Relaxed crystal structures

Y4NiS3 (P2/c), relaxed in r2SCAN:
{"group": "P2/c", "cell": {"a": 6.919, "b": 7.881, "c": 6.707, "beta": 109.27}, "sites": [["Y", "4g", 0.2408, 0.1381, 0.4917], ["Y", "4g", 0.2419, 0.3784, 0.0035], ["Ni", "2e", 0, 0.3806, 0.25], ["S", "2e", 0, 0.8808, 0.25], ["S", "2f", 0.5, 0.1148, 0.25], ["S", "2f", 0.5, 0.6283, 0.25]]}

La4NiS3 (P2/c), relaxed in r2SCAN:
{"group": "P2/c", "cell": {"a": 7.276, "b": 8.406, "c": 7.124, "beta": 108.54}, "sites": [["La", "4g", 0.2478, 0.1285, 0.499], ["La", "4g", 0.2394, 0.3779, 0.0098], ["Ni", "2e", 0, 0.3739, 0.25], ["S", "2e", 0, 0.8766, 0.25], ["S", "2f", 0.5, 0.1204, 0.25], ["S", "2f", 0.5, 0.6282, 0.25]]}

BaLa2NiS2 (P-3m1), relaxed in r2SCAN:
{"group": "P-3m1", "cell": {"a": 4.183, "c": 11.065}, "sites": [["Ni", "1a", 0, 0, 0], ["La", "2d", "1/3", "2/3", 0.1508], ["S", "2d", "2/3", "1/3", 0.3201], ["Ba", "1b", 0, 0, 0.5]]}

SrLa2NiS2 (P-3m1), relaxed in r2SCAN:
{"group": "P-3m1", "cell": {"a": 4.12, "c": 10.782}, "sites": [["Ni", "1a", 0, 0, 0], ["La", "2d", "1/3", "2/3", 0.1557], ["S", "2d", "2/3", "1/3", 0.3343], ["Sr", "1b", 0, 0, 0.5]]}

SrLa2NiS2 (Cmcm), relaxed in r2SCAN:
{"group": "Cmcm", "cell": {"a": 4.088, "b": 35.633, "c": 4.218}, "sites": [["La", "4c", 0, 0.0415, 0.25], ["Ni", "4c", 0, 0.4794, 0.25], ["S", "4c", 0, 0.1249, 0.25], ["La", "4c", 0, 0.3782, 0.25], ["Sr", "4c", 0, 0.2082, 0.25], ["S", "4c", 0, 0.2938, 0.25]]}

SrLa4NiS4 (Cmcm), relaxed in r2SCAN:
{"group": "Cmcm", "cell": {"a": 4.127, "b": 59.342, "c": 4.186}, "sites": [["La", "4c", 0, 0.0252, 0.25], ["Ni", "4c", 0, 0.4877, 0.25], ["S", "4c", 0, 0.0748, 0.25], ["La", "4c", 0, 0.4254, 0.25], ["La", "4c", 0, 0.1243, 0.25], ["S", "4c", 0, 0.3763, 0.25], ["S", "4c", 0, 0.1747, 0.25], ["La", "4c", 0, 0.3269, 0.25], ["Sr", "4c", 0, 0.2248, 0.25], ["S", "4c", 0, 0.2761, 0.25]]}

SrLa4NiS4 (Cmcm), relaxed in PBEsol:
{"group": "Cmcm", "cell": {"a": 4.073, "b": 58.377, "c": 4.128}, "sites": [["La", "4c", 0, 0.0253, 0.25], ["Ni", "4c", 0, 0.4876, 0.25], ["S", "4c", 0, 0.0746, 0.25], ["La", "4c", 0, 0.4257, 0.25], ["La", "4c", 0, 0.124, 0.25], ["S", "4c", 0, 0.3764, 0.25], ["S", "4c", 0, 0.1744, 0.25], ["La", "4c", 0, 0.3268, 0.25], ["Sr", "4c", 0, 0.2248, 0.25], ["S", "4c", 0, 0.2762, 0.25]]}

BaLa4NiS4 (Cmcm), relaxed in r2SCAN:
{"group": "Cmcm", "cell": {"a": 4.189, "b": 59.678, "c": 4.261}, "sites": [["La", "4c", 0, 0.0242, 0.25], ["Ni", "4c", 0, 0.4886, 0.25], ["S", "4c", 0, 0.0729, 0.25], ["La", "4c", 0, 0.4274, 0.25], ["La", "4c", 0, 0.1216, 0.25], ["S", "4c", 0, 0.3785, 0.25], ["S", "4c", 0, 0.1712, 0.25], ["La", "4c", 0, 0.3294, 0.25], ["Ba", "4c", 0, 0.2238, 0.25], ["S", "4c", 0, 0.2795, 0.25]]}

BaAc4NiS4 (Cmcm), relaxed in r2SCAN:
{"group": "Cmcm", "cell": {"a": 4.315, "b": 61.818, "c": 4.354}, "sites": [["Ac", "4c", 0, 0.0254, 0.25], ["Ni", "4c", 0, 0.4898, 0.25], ["S", "4c", 0, 0.0752, 0.25], ["Ac", "4c", 0, 0.4261, 0.25], ["Ac", "4c", 0, 0.1239, 0.25], ["S", "4c", 0, 0.3767, 0.25], ["S", "4c", 0, 0.1736, 0.25], ["Ac", "4c", 0, 0.327, 0.25], ["Ba", "4c", 0, 0.2248, 0.25], ["S", "4c", 0, 0.2776, 0.25]]}

BaAc4NiS4 (Pmmn), relaxed in r2SCAN:
{"group": "Pmmn", "origin": 2, "cell": {"a": 4.322, "b": 4.361, "c": 61.082}, "sites": [["Ac", "2a", 0.25, 0.25, 0.0203], ["Ni", "2a", 0.25, 0.25, 0.967], ["Ni", "2b", 0.25, 0.75, 0.9448], ["Ac", "2b", 0.25, 0.75, 0.0707], ["S", "2b", 0.25, 0.75, 0.1207], ["Ac", "2b", 0.25, 0.75, 0.8804], ["Ac", "2b", 0.25, 0.75, 0.17], ["S", "2b", 0.25, 0.75, 0.8305], ["S", "2b", 0.25, 0.75, 0.2199], ["Ac", "2b", 0.25, 0.75, 0.7804], ["Ac", "2b", 0.25, 0.75, 0.2695], ["S", "2b", 0.25, 0.75, 0.7302], ["S", "2b", 0.25, 0.75, 0.3197], ["Ba", "2b", 0.25, 0.75, 0.6783], ["Ba", "2b", 0.25, 0.75, 0.3732], ["S", "2b", 0.25, 0.75, 0.6248], ["S", "2b", 0.25, 0.75, 0.4249], ["Ac", "2b", 0.25, 0.75, 0.5747], ["Ac", "2b", 0.25, 0.75, 0.4752], ["S", "2b", 0.25, 0.75, 0.525]]}

BaAc4NiS4 (Cmcm), relaxed in PBEsol:
{"group": "Cmcm", "cell": {"a": 4.253, "b": 60.807, "c": 4.291}, "sites": [["Ac", "4c", 0, 0.0254, 0.25], ["Ni", "4c", 0, 0.4895, 0.25], ["S", "4c", 0, 0.0748, 0.25], ["Ac", "4c", 0, 0.4262, 0.25], ["Ac", "4c", 0, 0.1236, 0.25], ["S", "4c", 0, 0.3768, 0.25], ["S", "4c", 0, 0.1735, 0.25], ["Ac", "4c", 0, 0.327, 0.25], ["Ba", "4c", 0, 0.2248, 0.25], ["S", "4c", 0, 0.2776, 0.25]]}
